Relaxed structures from a DFT study of the etch step (*N)2SiF2 + HCl(g) → (*N)SiClF2 + *NH (HCl breaking the Si-N back bond; once the site has reacted with 1 HF; the site also has a dative bond to *NH2) on β-Si3N4(0001) with 6.0 OH and 6.0 NH per nm²

They can include metastable forms, forms that only their symmetry keeps from distorting, and reference structures, such as a clean host or a free molecule. Many lattices were held, and may come from another functional. Learned potentials proposed many of the starting structures, and made any amorphous part.

A slab (1 Cl, 2 F, 37 H, 60 N, 8 O and 45 Si atoms), relaxed in r2SCAN+rVV10 with the first 60 atoms held:
153
Lattice="13.1581 0 0 -6.5791 11.3953 0 0 0 25" pbc="T T F"
H 10.907 0.976 6
H 6.859 1.361 6
H 1.971 1.461 6
H 4.328 4.775 6
H 0.28 5.159 6
H 8.55 5.26 6
H -2.251 8.573 6
H 6.859 8.958 6
H 1.971 9.058 6
H 4.546 1.866 6.36
H -0.657 2.727 6.36
H 9.269 3.005 6.359
H -2.033 5.664 6.36
H 5.922 6.525 6.36
H 2.689 6.803 6.359
H 4.546 9.463 6.36
H -0.657 10.323 6.36
H -3.89 10.602 6.359
N 8.772 0 7.197
Si 10.487 0.212 7.197
Si 7.731 1.379 7.197
Si 1.52 2.207 7.197
N -0.203 2.392 7.197
N 4.609 2.426 7.197
N 8.752 2.779 7.197
N 2.193 3.798 7.197
Si 3.908 4.011 7.197
Si 1.152 5.177 7.197
Si 8.099 6.006 7.197
N -1.97 6.225 7.197
N 6.376 6.191 7.197
N 2.173 6.577 7.197
N -4.386 7.597 7.197
Si -2.672 7.809 7.197
Si 7.731 8.975 7.197
Si 1.52 9.804 7.197
N -0.203 9.989 7.197
N 4.609 10.023 7.197
N -4.406 10.375 7.197
N 4.386 0 8.649
N 10.985 1.02 8.649
N 1.97 1.372 8.649
N 6.783 1.406 8.649
Si 5.059 1.591 8.649
Si -1.152 2.42 8.649
Si 9.251 3.586 8.649
N -2.193 3.799 8.649
N 4.406 4.818 8.649
N 0.203 5.205 8.649
N 8.549 5.171 8.649
Si -1.52 5.389 8.649
Si 5.427 6.218 8.649
Si 2.672 7.384 8.649
N 4.386 7.597 8.649
N -2.173 8.617 8.649
N 1.97 8.969 8.649
N 6.782 9.003 8.649
Si 5.059 9.188 8.649
Si -1.152 10.017 8.649
Si -3.908 11.183 8.649
N 8.769 0.003 10.115
Si 10.489 0.2 10.095
Si 7.739 1.394 10.094
Si 1.5 2.212 10.097
N -0.224 2.401 10.093
N 4.63 2.421 10.089
N 8.765 2.793 10.099
Si 3.915 3.998 10.112
Si 1.161 5.191 10.11
Si 8.083 6.004 10.097
N -1.946 6.206 10.107
N 6.354 6.183 10.101
N 2.184 6.593 10.096
N 8.775 7.588 10.118
Si -2.661 7.791 10.1
Si 7.746 8.982 10.096
Si 1.504 9.811 10.092
N -0.218 9.989 10.098
N 4.618 10.011 10.098
N -4.378 10.368 10.094
N 2.195 3.802 10.171
N 10.978 1.001 11.549
N 2.007 1.335 11.455
N 6.794 1.431 11.543
Si 5.069 1.575 11.54
N 8.526 5.176 11.547
Si 2.673 7.417 11.546
N 1.95 8.982 11.541
N 6.809 9.025 11.549
Si -1.159 2.406 11.562
Si 9.249 3.608 11.558
N 4.391 4.805 11.58
N 0.242 5.211 11.581
Si -1.49 5.379 11.574
Si 5.412 6.215 11.564
N -2.157 8.585 11.551
Si 5.093 9.195 11.56
Si -1.155 9.988 11.565
Si -3.895 11.176 11.56
N -2.19 3.8 11.658
N 4.392 7.61 11.651
N -2.173 11.377 11.663
H 2.069 1.932 12.275
N -0.174 2.435 12.939
N 4.512 2.434 12.913
N 2.197 6.544 12.939
Si 10.462 0.224 13.001
Si 7.72 1.362 13.005
N 8.751 2.737 12.964
Si 8.129 6.034 13.006
N -2.021 6.241 12.97
N 6.428 6.246 12.952
Si -2.685 7.829 13.025
Si 7.741 8.981 13.024
Si 1.54 9.81 13.009
N -0.16 9.995 12.972
N 4.569 10.05 12.966
N -4.429 10.37 12.973
N 8.761 0 13.138
Si 3.955 4.04 13.082
Si 1.151 5.187 13.066
N -4.38 7.613 13.141
H 0.302 1.574 13.178
H 4.101 1.804 13.596
H 9.532 2.646 13.615
N 2.277 3.95 13.609
H -2.495 5.619 13.628
H 2.96 6.486 13.612
H 6.122 6.958 13.618
H 4.115 9.417 13.626
H -0.477 10.699 13.639
H -0.645 2.763 13.772
H -3.787 10.446 13.758
H 8.449 4.238 14.21
H 5.518 5.153 14.162
H -0.626 5.849 14.178
O 10.941 1.109 14.307
O 6.749 1.32 14.32
H 6.031 1.972 14.296
O 4.619 4.823 14.35
O 8.632 5.189 14.309
O 0.155 5.288 14.347
H 1.865 8.057 14.301
O -2.215 8.669 14.339
O 6.753 8.91 14.324
H -1.293 8.965 14.277
O 2.083 9.002 14.324
H 6.058 9.585 14.281
H 10.522 0.847 15.133
Si 2.023 3.482 15.236
F 0.609 2.856 15.555
Cl 3.295 1.977 15.813
F 2.248 4.648 16.268

A slab (1 Cl, 2 F, 37 H, 60 N, 8 O and 45 Si atoms), relaxed in r2SCAN+rVV10 with the first 60 atoms held:
153
Lattice="13.1581 0 0 -6.5791 11.3953 0 0 0 25" pbc="T T F"
H 10.907 0.976 6
H 6.859 1.361 6
H 1.971 1.461 6
H 4.328 4.775 6
H 0.28 5.159 6
H 8.55 5.26 6
H -2.251 8.573 6
H 6.859 8.958 6
H 1.971 9.058 6
H 4.546 1.866 6.36
H -0.657 2.727 6.36
H 9.269 3.005 6.359
H -2.033 5.664 6.36
H 5.922 6.525 6.36
H 2.689 6.803 6.359
H 4.546 9.463 6.36
H -0.657 10.323 6.36
H -3.89 10.602 6.359
N 8.772 0 7.197
Si 10.487 0.212 7.197
Si 7.731 1.379 7.197
Si 1.52 2.207 7.197
N -0.203 2.392 7.197
N 4.609 2.426 7.197
N 8.752 2.779 7.197
N 2.193 3.798 7.197
Si 3.908 4.011 7.197
Si 1.152 5.177 7.197
Si 8.099 6.006 7.197
N -1.97 6.225 7.197
N 6.376 6.191 7.197
N 2.173 6.577 7.197
N -4.386 7.597 7.197
Si -2.672 7.809 7.197
Si 7.731 8.975 7.197
Si 1.52 9.804 7.197
N -0.203 9.989 7.197
N 4.609 10.023 7.197
N -4.406 10.375 7.197
N 4.386 0 8.649
N 10.985 1.02 8.649
N 1.97 1.372 8.649
N 6.783 1.406 8.649
Si 5.059 1.591 8.649
Si -1.152 2.42 8.649
Si 9.251 3.586 8.649
N -2.193 3.799 8.649
N 4.406 4.818 8.649
N 0.203 5.205 8.649
N 8.549 5.171 8.649
Si -1.52 5.389 8.649
Si 5.427 6.218 8.649
Si 2.672 7.384 8.649
N 4.386 7.597 8.649
N -2.173 8.617 8.649
N 1.97 8.969 8.649
N 6.782 9.003 8.649
Si 5.059 9.188 8.649
Si -1.152 10.017 8.649
Si -3.908 11.183 8.649
N 8.765 0.003 10.11
Si 10.483 0.205 10.094
Si 7.738 1.394 10.095
Si 1.499 2.211 10.097
N -0.225 2.402 10.093
N 4.627 2.419 10.089
N 8.761 2.796 10.098
Si 3.914 3.997 10.111
Si 1.163 5.192 10.111
Si 8.085 6.003 10.095
N -1.942 6.207 10.108
N 6.357 6.181 10.098
N 2.187 6.594 10.098
N -4.379 7.587 10.121
Si -2.657 7.791 10.1
Si 7.746 8.977 10.097
Si 1.505 9.81 10.095
N -0.218 9.988 10.096
N 4.621 10.017 10.099
N -4.38 10.366 10.095
N 2.195 3.801 10.171
N 10.947 1.026 11.538
N 2.002 1.331 11.455
N 6.791 1.435 11.543
Si 5.067 1.574 11.539
N 8.533 5.177 11.544
Si 2.679 7.423 11.549
N 1.954 8.985 11.544
Si -1.163 2.405 11.56
Si 9.253 3.606 11.557
N 4.393 4.802 11.579
N 0.247 5.209 11.583
Si -1.483 5.379 11.574
Si 5.411 6.214 11.556
N 4.399 7.611 11.646
N -2.152 8.586 11.551
N 6.811 9.005 11.556
Si 5.09 9.203 11.563
Si -1.148 9.991 11.566
Si -3.897 11.175 11.558
N -2.187 3.804 11.66
N -2.175 11.375 11.663
H 2.038 1.921 12.281
N -0.177 2.418 12.939
N 4.506 2.43 12.912
N 6.433 6.239 12.943
N 2.202 6.546 12.938
N 4.599 10.094 12.928
Si 10.464 0.232 12.997
Si 7.718 1.365 13.005
N 8.746 2.747 12.969
Si 8.135 6.032 12.998
N -2.01 6.242 12.974
Si -2.672 7.829 13.022
Si 7.744 8.978 13.012
Si 1.557 9.81 13.021
N -0.151 10.001 12.968
N -4.425 10.365 12.977
N 8.761 0.009 13.137
Si 3.957 4.038 13.081
Si 1.158 5.192 13.067
H 0.265 1.54 13.182
N -4.369 7.611 13.15
H 4.083 1.799 13.588
H 9.533 2.639 13.61
N 2.28 3.952 13.613
H -2.486 5.618 13.628
H 2.954 6.51 13.623
H 6.109 6.95 13.599
H -0.463 10.713 13.63
H -3.752 10.417 13.737
H -0.649 2.755 13.768
H 4.665 9.576 13.797
H 5.533 5.136 14.144
H 8.455 4.238 14.199
H -0.619 5.85 14.176
O 10.928 1.118 14.309
O 6.743 1.329 14.318
H 6.016 1.971 14.278
O 4.634 4.814 14.347
O 8.625 5.192 14.312
O 0.162 5.29 14.349
H 1.826 8.067 14.331
O -2.209 8.677 14.336
O 6.712 8.905 14.302
H -1.292 8.991 14.259
O 2.049 9.009 14.351
H 10.49 0.858 15.127
H 7.14 8.632 15.12
Si 2.024 3.486 15.238
F 0.611 2.861 15.562
Cl 3.297 1.981 15.822
F 2.253 4.653 16.27

A slab (1 Cl, 2 F, 37 H, 60 N, 8 O and 45 Si atoms), relaxed in r2SCAN+rVV10 with the first 60 atoms held:
153
Lattice="13.1581 0 0 -6.5791 11.3953 0 0 0 25" pbc="T T F"
H 10.907 0.976 6
H 6.859 1.361 6
H 1.971 1.461 6
H 4.328 4.775 6
H 0.28 5.159 6
H 8.55 5.26 6
H -2.251 8.573 6
H 6.859 8.958 6
H 1.971 9.058 6
H 4.546 1.866 6.36
H -0.657 2.727 6.36
H 9.268 3.005 6.359
H -2.033 5.664 6.36
H 5.922 6.525 6.36
H 2.69 6.803 6.359
H 4.546 9.463 6.36
H -0.657 10.323 6.36
H -3.89 10.602 6.359
N 8.772 0 7.197
Si 10.487 0.212 7.197
Si 7.731 1.378 7.197
Si 1.52 2.207 7.197
N -0.203 2.392 7.197
N 4.609 2.426 7.197
N 8.752 2.779 7.197
N 2.193 3.798 7.197
Si 3.908 4.011 7.197
Si 1.152 5.177 7.197
Si 8.099 6.006 7.197
N -1.97 6.225 7.197
N 6.376 6.19 7.197
N 2.173 6.577 7.197
N -4.386 7.597 7.197
Si -2.672 7.809 7.197
Si 7.731 8.975 7.197
Si 1.52 9.804 7.197
N -0.203 9.989 7.197
N 4.609 10.023 7.197
N -4.406 10.375 7.197
N 4.386 0 8.649
N 10.985 1.02 8.649
N 1.97 1.372 8.649
N 6.782 1.406 8.649
Si 5.059 1.591 8.649
Si -1.152 2.42 8.649
Si 9.251 3.586 8.649
N -2.193 3.798 8.649
N 4.406 4.818 8.649
N 0.203 5.205 8.649
N 8.549 5.171 8.649
Si -1.52 5.39 8.649
Si 5.427 6.218 8.649
Si 2.672 7.384 8.649
N 4.386 7.597 8.649
N -2.173 8.617 8.649
N 1.97 8.969 8.649
N 6.782 9.003 8.649
Si 5.059 9.188 8.649
Si -1.152 10.017 8.649
Si -3.908 11.183 8.649
N 8.768 0.003 10.103
Si 10.482 0.182 10.086
Si 7.738 1.392 10.093
N -0.228 2.406 10.088
N 4.61 2.418 10.091
N 8.766 2.789 10.094
Si 3.905 4 10.106
Si 1.167 5.185 10.112
Si 8.081 6.011 10.097
N -1.948 6.21 10.1
N 6.356 6.191 10.096
N 2.187 6.591 10.103
N -4.378 7.592 10.12
Si -2.657 7.8 10.102
Si 7.748 8.984 10.095
Si 1.497 9.815 10.089
N -0.221 9.998 10.094
N 4.626 10.01 10.1
N -4.37 10.368 10.081
Si 1.502 2.163 10.165
N 2.182 3.776 10.189
N 10.973 0.981 11.543
N 6.804 1.442 11.54
Si -1.271 2.396 11.451
N 8.5 5.171 11.545
Si 2.691 7.452 11.538
N -2.127 8.573 11.549
N 1.944 8.999 11.538
N 6.817 9.02 11.548
N 4.404 0.016 11.631
N 1.844 1.286 11.628
Si 5.085 1.602 11.551
Si 9.215 3.614 11.554
N 10.941 3.814 11.621
N 4.382 4.826 11.552
N 0.245 5.234 11.6
Si -1.502 5.4 11.567
Si 5.413 6.221 11.558
N 4.405 7.623 11.639
Si 5.105 9.207 11.575
Si -1.161 10.006 11.562
Si -3.887 11.165 11.553
H 0.288 3.473 12.437
N -0.158 2.623 12.799
N 4.584 2.482 12.938
N -4.261 10.182 12.882
Si 10.472 0.226 13.035
Si 7.726 1.372 13.011
N 8.757 2.742 12.96
Si 3.925 4.051 13.037
Si 8.106 5.997 13.023
N -2.022 6.231 12.968
N 6.409 6.226 12.96
N 2.232 6.638 12.969
Si -2.69 7.823 13.022
Si 7.768 8.932 13.01
Si 1.538 9.837 13.012
N -0.165 10.027 12.965
N 4.545 10.046 12.968
N 8.77 0.021 13.126
Si 1.182 5.319 13.09
N 8.78 7.553 13.146
Si 1.188 1.503 13.304
N 2.21 3.933 13.378
F 0.211 0.222 13.451
H 4.07 1.85 13.551
H 9.522 2.664 13.632
H -0.647 2.917 13.65
H -2.496 5.612 13.629
H 3.021 6.534 13.608
H 6.103 6.934 13.63
H 4.114 9.415 13.643
H -0.481 10.726 13.64
H -3.672 10.322 13.694
F 2.575 1.116 14.067
H 6 1.96 14.225
H -0.592 5.906 14.227
O 10.878 1.197 14.28
O 6.742 1.336 14.31
H 8.411 4.208 14.26
O 4.444 4.885 14.344
H 5.373 5.158 14.274
O 8.611 5.156 14.326
H 1.867 8.092 14.303
O -2.191 8.627 14.346
O 6.795 8.896 14.319
H -1.28 8.951 14.266
O 2.06 9.042 14.337
H 6.176 9.639 14.346
H 2.096 3.71 14.375
O 0.193 5.346 14.37
H 11.733 1.164 14.74
Cl 0.556 2.143 15.448

A slab (1 Cl, 2 F, 37 H, 60 N, 8 O and 45 Si atoms), relaxed in r2SCAN+rVV10 with the first 60 atoms held:
153
Lattice="13.1581 0 0 -6.5791 11.3953 0 0 0 25" pbc="T T F"
H 10.907 0.976 6
H 6.859 1.361 6
H 1.971 1.461 6
H 4.328 4.775 6
H 0.28 5.159 6
H 8.55 5.26 6
H -2.251 8.573 6
H 6.859 8.958 6
H 1.971 9.058 6
H 4.546 1.866 6.36
H -0.657 2.727 6.36
H 9.269 3.005 6.359
H -2.033 5.664 6.36
H 5.922 6.525 6.36
H 2.689 6.803 6.359
H 4.546 9.463 6.36
H -0.657 10.323 6.36
H -3.89 10.602 6.359
N 8.772 0 7.197
Si 10.487 0.212 7.197
Si 7.731 1.379 7.197
Si 1.52 2.207 7.197
N -0.203 2.392 7.197
N 4.609 2.426 7.197
N 8.752 2.779 7.197
N 2.193 3.798 7.197
Si 3.908 4.011 7.197
Si 1.152 5.177 7.197
Si 8.099 6.006 7.197
N -1.97 6.225 7.197
N 6.376 6.191 7.197
N 2.173 6.577 7.197
N -4.386 7.597 7.197
Si -2.672 7.809 7.197
Si 7.731 8.975 7.197
Si 1.52 9.804 7.197
N -0.203 9.989 7.197
N 4.609 10.023 7.197
N -4.406 10.375 7.197
N 4.386 0 8.649
N 10.985 1.02 8.649
N 1.97 1.372 8.649
N 6.783 1.406 8.649
Si 5.059 1.591 8.649
Si -1.152 2.42 8.649
Si 9.251 3.586 8.649
N -2.193 3.799 8.649
N 4.406 4.818 8.649
N 0.203 5.205 8.649
N 8.549 5.171 8.649
Si -1.52 5.389 8.649
Si 5.427 6.218 8.649
Si 2.672 7.384 8.649
N 4.386 7.597 8.649
N -2.173 8.617 8.649
N 1.97 8.969 8.649
N 6.782 9.003 8.649
Si 5.059 9.188 8.649
Si -1.152 10.017 8.649
Si -3.908 11.183 8.649
N 8.769 0.005 10.107
Si 10.489 0.198 10.094
Si 7.74 1.395 10.096
Si 1.499 2.21 10.096
N -0.224 2.402 10.1
N 4.628 2.419 10.091
N 8.764 2.796 10.101
Si 3.918 3.997 10.107
Si 1.163 5.19 10.108
Si 8.084 6.004 10.097
N -1.943 6.207 10.107
N 6.355 6.186 10.1
N 2.184 6.593 10.1
N -4.382 7.589 10.117
Si -2.66 7.792 10.101
Si 7.743 8.981 10.097
Si 1.504 9.815 10.091
N -0.219 9.99 10.097
N 4.616 10.009 10.097
N -4.385 10.372 10.095
N 2.197 3.8 10.174
N 10.981 0.994 11.54
N 2.009 1.339 11.462
N 6.794 1.433 11.543
Si 5.074 1.571 11.541
N 8.527 5.178 11.547
Si 2.672 7.431 11.545
N 1.946 8.989 11.54
N 6.807 9.023 11.549
Si -1.176 2.398 11.563
Si 9.245 3.606 11.567
N 4.394 4.81 11.571
N 0.245 5.202 11.583
Si -1.492 5.379 11.573
Si 5.413 6.223 11.56
N -2.156 8.585 11.551
Si 5.089 9.202 11.566
Si -1.153 9.989 11.566
Si -3.894 11.172 11.559
N -2.191 3.801 11.662
N 4.391 7.613 11.652
N -2.174 11.377 11.663
H 2.256 1.968 12.222
N 4.496 2.432 12.907
Si 10.454 0.233 13.02
Si 7.719 1.365 13.011
N -0.297 2.353 13.02
N 8.743 2.743 12.974
Si 8.129 6.035 13.006
N -2.019 6.241 12.973
N 6.427 6.247 12.952
N 2.187 6.576 12.952
Si -2.685 7.831 13.025
Si 7.738 8.981 13.024
Si 1.54 9.819 13.013
N -0.163 9.995 12.974
N 4.566 10.058 12.962
N -4.426 10.366 12.972
N 8.755 0.006 13.122
H 0.515 1.763 13.119
Si 3.964 4.045 13.066
Si 1.164 5.216 13.061
N -4.381 7.614 13.137
H 4.143 1.814 13.63
H 9.517 2.622 13.633
H -0.269 3.158 13.628
N 2.277 3.968 13.587
H -2.513 5.621 13.618
H 2.952 6.521 13.623
H 6.125 6.966 13.614
H -0.477 10.704 13.639
H 4.144 9.433 13.65
H -3.774 10.425 13.751
H 5.522 5.168 14.139
H 11.718 1.564 14.166
H 8.469 4.243 14.222
H -0.652 5.783 14.17
O 10.862 1.104 14.329
O 6.738 1.309 14.317
H 6.066 2.004 14.347
O 4.629 4.82 14.334
O 0.127 5.21 14.318
O 8.639 5.198 14.311
H 1.845 8.076 14.319
O -2.215 8.673 14.336
O 6.758 8.9 14.327
H -1.296 8.978 14.266
O 2.079 9.015 14.328
H 6.081 9.594 14.329
Si 2.137 3.494 15.232
F 3.267 2.398 15.482
F 0.798 2.711 15.529
Cl 2.345 4.918 16.637

A slab (1 Cl, 2 F, 37 H, 60 N, 8 O and 45 Si atoms), relaxed in r2SCAN+rVV10 with the first 60 atoms held:
153
Lattice="13.1581 0 0 -6.5791 11.3953 0 0 0 25" pbc="T T F"
H 10.907 0.976 6
H 6.859 1.361 6
H 1.971 1.461 6
H 4.328 4.775 6
H 0.28 5.159 6
H 8.55 5.26 6
H -2.251 8.573 6
H 6.859 8.958 6
H 1.971 9.058 6
H 4.546 1.866 6.36
H -0.657 2.727 6.36
H 9.269 3.005 6.359
H -2.033 5.664 6.36
H 5.922 6.525 6.36
H 2.689 6.803 6.359
H 4.546 9.463 6.36
H -0.657 10.323 6.36
H -3.89 10.602 6.359
N 8.772 0 7.197
Si 10.487 0.212 7.197
Si 7.731 1.379 7.197
Si 1.52 2.207 7.197
N -0.203 2.392 7.197
N 4.609 2.426 7.197
N 8.752 2.779 7.197
N 2.193 3.798 7.197
Si 3.908 4.011 7.197
Si 1.152 5.177 7.197
Si 8.099 6.006 7.197
N -1.97 6.225 7.197
N 6.376 6.191 7.197
N 2.173 6.577 7.197
N -4.386 7.597 7.197
Si -2.672 7.809 7.197
Si 7.731 8.975 7.197
Si 1.52 9.804 7.197
N -0.203 9.989 7.197
N 4.609 10.023 7.197
N -4.406 10.375 7.197
N 4.386 0 8.649
N 10.985 1.02 8.649
N 1.97 1.372 8.649
N 6.783 1.406 8.649
Si 5.059 1.591 8.649
Si -1.152 2.42 8.649
Si 9.251 3.586 8.649
N -2.193 3.799 8.649
N 4.406 4.818 8.649
N 0.203 5.205 8.649
N 8.549 5.171 8.649
Si -1.52 5.389 8.649
Si 5.427 6.218 8.649
Si 2.672 7.384 8.649
N 4.386 7.597 8.649
N -2.173 8.617 8.649
N 1.97 8.969 8.649
N 6.782 9.003 8.649
Si 5.059 9.188 8.649
Si -1.152 10.017 8.649
Si -3.908 11.183 8.649
N 8.769 0.004 10.108
Si 10.488 0.198 10.094
Si 7.741 1.395 10.095
Si 1.499 2.21 10.096
N -0.224 2.401 10.1
N 4.628 2.421 10.089
N 8.765 2.795 10.101
Si 3.917 3.998 10.108
Si 1.163 5.19 10.109
Si 8.083 6.004 10.098
N -1.942 6.208 10.107
N 6.354 6.183 10.101
N 2.184 6.593 10.099
N -4.382 7.589 10.117
Si -2.661 7.792 10.101
Si 7.743 8.981 10.097
Si 1.504 9.814 10.091
N -0.22 9.99 10.098
N 4.617 10.009 10.096
N -4.385 10.373 10.095
N 2.196 3.8 10.175
N 10.98 0.994 11.54
N 2.009 1.339 11.463
N 6.795 1.432 11.542
Si 5.076 1.575 11.538
N 8.525 5.177 11.548
Si 2.676 7.43 11.543
N 1.946 8.986 11.54
N 6.808 9.023 11.549
Si -1.177 2.398 11.562
Si 9.244 3.606 11.567
N 4.388 4.811 11.574
N 0.245 5.203 11.584
Si -1.493 5.379 11.574
Si 5.412 6.22 11.562
N 4.393 7.614 11.65
N -2.157 8.586 11.551
Si 5.091 9.203 11.565
Si -1.154 9.99 11.567
Si -3.894 11.173 11.56
N -2.192 3.8 11.662
N -2.174 11.38 11.663
H 2.257 1.968 12.222
N 4.498 2.44 12.9
N 2.202 6.564 12.945
Si 10.453 0.232 13.02
Si 7.719 1.363 13.011
N -0.298 2.353 13.02
N 8.743 2.742 12.974
Si 8.127 6.033 13.008
N -2.02 6.242 12.972
N 6.424 6.243 12.956
Si -2.688 7.832 13.025
Si 7.738 8.981 13.024
Si 1.54 9.816 13.013
N -0.163 9.996 12.975
N 4.566 10.058 12.962
N -4.426 10.366 12.972
N 8.754 0.004 13.122
H 0.523 1.775 13.114
Si 3.952 4.046 13.07
Si 1.165 5.219 13.061
N -4.383 7.613 13.137
H 4.141 1.813 13.615
H 9.517 2.622 13.633
H -0.281 3.157 13.631
N 2.264 3.95 13.597
H -2.511 5.621 13.62
H 2.963 6.518 13.622
H 6.123 6.963 13.616
H 4.147 9.432 13.65
H -0.476 10.706 13.638
H -3.78 10.434 13.754
H 11.718 1.56 14.169
H 8.469 4.243 14.225
H 5.497 5.172 14.163
H -0.644 5.821 14.161
O 10.86 1.103 14.33
O 6.734 1.309 14.315
H 6.056 1.999 14.335
O 4.597 4.834 14.342
O 8.64 5.197 14.312
O 0.138 5.256 14.324
H 1.84 8.076 14.331
O -2.216 8.674 14.335
O 6.758 8.901 14.328
H -1.297 8.98 14.263
O 2.079 9.013 14.328
H 6.082 9.595 14.331
Si 2.069 3.53 15.253
F 0.666 2.879 15.567
Cl 3.375 2.076 15.858
F 2.259 4.739 16.239
